Relaxed surfaces of TaNb6Sb (Pm-3)

Miller indices refer to the conventional cell with roughly a = 5.3 Å. A slab's termination, or an adsorbate's site, needn't be the most stable one. Unless it was free, the lattice is the bulk crystal's, which may come from another functional.

A (100) slab (18 Nb, 3 Sb and 3 Ta atoms), relaxed in r2SCAN with the first 8 atoms held:
24
Lattice="5.2826 0 0 0 5.2826 0 0 0 29.3931" pbc="T T F"
Nb 1.287 0 12.733
Nb 3.996 0 12.733
Sb 2.641 2.641 12.733
Nb 0 2.641 14.087
Ta 0 0 15.374
Nb 2.641 1.287 15.374
Nb 2.641 3.996 15.374
Nb 0 2.641 16.661
Sb 2.641 2.641 7.373
Nb 1.31 0 7.689
Nb 3.973 0 7.689
Nb 0 2.641 8.666
Ta 0 0 10.13
Nb 2.641 1.299 10.104
Nb 2.641 3.984 10.104
Nb 0 2.641 11.373
Nb 1.285 0 18.038
Nb 3.997 0 18.038
Sb 2.641 2.641 17.967
Nb 0 2.641 19.374
Nb 2.641 1.325 20.539
Nb 2.641 3.957 20.539
Ta 0 0 20.841
Nb 0 2.641 21.831

A (201) slab (60 Nb, 10 Sb and 10 Ta atoms), relaxed in r2SCAN:
80
Lattice="5.2826 0 0 0 23.6243 0 0 0 26.7122" pbc="T T F"
Sb 2.641 1.214 7.537
Nb 2.641 8.317 8.189
Nb 2.641 20.061 8.205
Nb 0 0.737 8.616
Ta 0 9.449 8.637
Ta 0 21.308 8.645
Nb 0 6.823 8.688
Nb 0 12.478 8.706
Nb 0 18.601 8.699
Nb 1.279 3.5 8.812
Nb 4.004 3.5 8.812
Nb 1.251 15.253 8.814
Nb 4.031 15.253 8.814
Nb 2.641 22.364 9.224
Nb 2.641 10.491 9.328
Sb 2.641 5.944 9.799
Sb 2.641 17.669 9.783
Nb 2.641 12.999 10.189
Nb 2.641 1.15 10.462
Nb 0 11.222 10.915
Nb 0 23.025 10.897
Ta 0 2.347 11.038
Nb 0 5.369 11.005
Nb 1.31 8.28 11.042
Nb 3.973 8.28 11.042
Nb 0 17.161 11.001
Nb 1.305 20.038 10.994
Nb 3.978 20.038 10.994
Ta 0 14.146 11.052
Nb 2.641 3.52 11.548
Nb 2.641 15.312 11.556
Sb 2.641 10.667 12.218
Sb 2.641 22.391 12.194
Nb 2.641 17.764 12.749
Nb 2.641 5.941 12.773
Nb 1.296 1.146 13.334
Nb 3.986 1.146 13.334
Nb 0 4.158 13.33
Nb 0 15.997 13.336
Ta 0 7.087 13.356
Nb 0 10.016 13.383
Nb 1.296 13.029 13.378
Nb 3.986 13.029 13.378
Ta 0 18.899 13.356
Nb 0 21.802 13.376
Nb 2.641 8.234 13.94
Nb 2.641 20.035 13.963
Sb 2.641 3.508 14.494
Sb 2.641 15.408 14.518
Nb 2.641 10.654 15.165
Nb 2.641 22.487 15.156
Ta 0 0.029 15.66
Nb 1.31 5.894 15.67
Nb 3.973 5.894 15.67
Nb 0 8.806 15.707
Ta 0 11.828 15.675
Nb 1.305 17.761 15.718
Nb 3.978 17.761 15.718
Nb 0 20.638 15.711
Nb 0 2.953 15.797
Nb 0 14.774 15.816
Nb 2.641 13.024 16.251
Nb 2.641 1.176 16.523
Sb 2.641 8.231 16.913
Sb 2.641 20.13 16.929
Nb 2.641 3.684 17.384
Nb 2.641 15.435 17.488
Nb 1.279 10.674 17.901
Nb 4.004 10.674 17.901
Nb 1.251 22.546 17.898
Nb 4.031 22.546 17.898
Nb 0 1.697 18.006
Nb 0 7.351 18.024
Nb 0 19.198 18.013
Ta 0 4.726 18.075
Nb 0 13.438 18.096
Ta 0 16.491 18.067
Nb 2.641 5.858 18.523
Nb 2.641 17.738 18.507
Sb 2.641 12.961 19.175

A (210) slab (60 Nb, 10 Sb and 10 Ta atoms), relaxed in r2SCAN:
80
Lattice="10.5651 0 0 0 11.8122 0 0 0 26.7122" pbc="T T F"
Ta 0 0.063 7.679
Nb 5.283 4.897 8.327
Nb 0 4.989 8.296
Sb 2.615 3.528 8.476
Sb 7.95 3.528 8.476
Nb 2.452 0.454 8.65
Nb 8.113 0.454 8.65
Nb 2.649 6.512 8.672
Nb 7.916 6.512 8.672
Nb 1.342 9.482 8.831
Nb 3.915 9.456 8.801
Nb 6.65 9.456 8.801
Nb 9.223 9.482 8.831
Nb 0 2.395 9.25
Nb 5.283 2.488 9.304
Ta 0 7.138 9.755
Ta 5.283 7.125 9.777
Nb 5.283 0.058 10.238
Nb 0 0.037 10.483
Nb 2.605 1.802 10.944
Nb 7.96 1.802 10.944
Nb 1.29 4.732 10.942
Nb 9.276 4.732 10.942
Nb 3.967 4.728 10.951
Nb 6.599 4.728 10.951
Nb 2.643 7.673 10.981
Nb 7.922 7.673 10.981
Sb 2.641 10.664 11.089
Sb 7.925 10.664 11.089
Nb 5.283 9.442 11.571
Nb 0 9.408 11.652
Ta 5.283 2.362 12.106
Ta 0 2.378 12.18
Nb 0 7.104 12.781
Nb 5.283 7.109 12.77
Nb 4.01 0 13.325
Nb 6.555 0 13.325
Nb 2.63 2.969 13.275
Nb 7.935 2.969 13.275
Nb 1.272 0 13.387
Nb 9.293 0 13.387
Sb 2.641 5.906 13.356
Sb 7.924 5.906 13.356
Nb 2.652 8.843 13.438
Nb 7.913 8.843 13.438
Nb 0 4.704 13.942
Nb 5.283 4.708 13.931
Ta 5.283 9.434 14.532
Ta 0 9.45 14.606
Nb 0 2.37 15.141
Nb 5.283 2.404 15.06
Sb 2.642 1.148 15.623
Sb 7.923 1.148 15.623
Nb 2.64 4.139 15.731
Nb 7.925 4.139 15.731
Nb 1.316 7.084 15.761
Nb 3.993 7.08 15.77
Nb 6.572 7.08 15.77
Nb 9.249 7.084 15.761
Nb 2.678 10.01 15.768
Nb 7.887 10.01 15.768
Nb 5.283 11.775 16.229
Nb 0 11.754 16.474
Ta 0 4.688 16.935
Ta 5.283 4.675 16.957
Nb 0 9.325 17.408
Nb 5.283 9.418 17.463
Nb 3.94 2.33 17.881
Nb 6.625 2.33 17.881
Nb 1.368 2.356 17.911
Nb 9.197 2.356 17.911
Nb 2.633 5.3 18.04
Nb 7.932 5.3 18.04
Nb 2.831 11.358 18.062
Nb 7.734 11.358 18.062
Sb 2.667 8.284 18.236
Sb 7.898 8.284 18.236
Nb 5.283 6.824 18.416
Nb 0 6.915 18.386
Ta 5.283 11.749 19.033

A (211) slab (30 Nb, 5 Sb and 5 Ta atoms), relaxed in r2SCAN:
40
Lattice="7.4707 0 0 0 9.1497 0 0 0 24.6324" pbc="T T F"
Nb 6.355 6.835 7.683
Nb 1.037 2.483 7.753
Sb 3.846 1.499 7.909
Nb 5.761 3.782 8.018
Ta 3.811 6.018 8.057
Nb 1.983 8.191 8.148
Nb 6.713 0.841 8.577
Nb 0.841 5.376 8.664
Nb 2.789 3.844 9.578
Nb 4.716 8.41 9.591
Nb 1.932 0.747 10.099
Nb 5.584 5.335 10.121
Ta 7.46 3.067 10.19
Sb 7.466 7.635 10.24
Nb 4.692 2.275 10.685
Nb 2.812 6.899 10.682
Nb 6.504 0.768 11.723
Nb 0.922 5.322 11.798
Nb 1.919 2.257 12.239
Ta 3.735 0 12.316
Sb 3.735 4.575 12.316
Nb 5.551 6.893 12.393
Nb 6.549 3.828 12.834
Nb 0.967 8.381 12.909
Nb 2.779 6.875 13.947
Nb 4.658 2.25 13.951
Sb 0.005 1.515 14.392
Ta 0.011 6.082 14.442
Nb 1.887 3.815 14.512
Nb 5.539 8.403 14.533
Nb 2.755 0.739 15.041
Nb 4.681 5.306 15.055
Nb 6.629 3.774 15.968
Nb 0.757 8.309 16.056
Nb 5.488 0.958 16.484
Ta 3.66 3.131 16.576
Nb 1.71 5.368 16.615
Sb 3.624 7.651 16.723
Nb 1.115 2.315 16.949
Nb 6.434 6.666 16.879
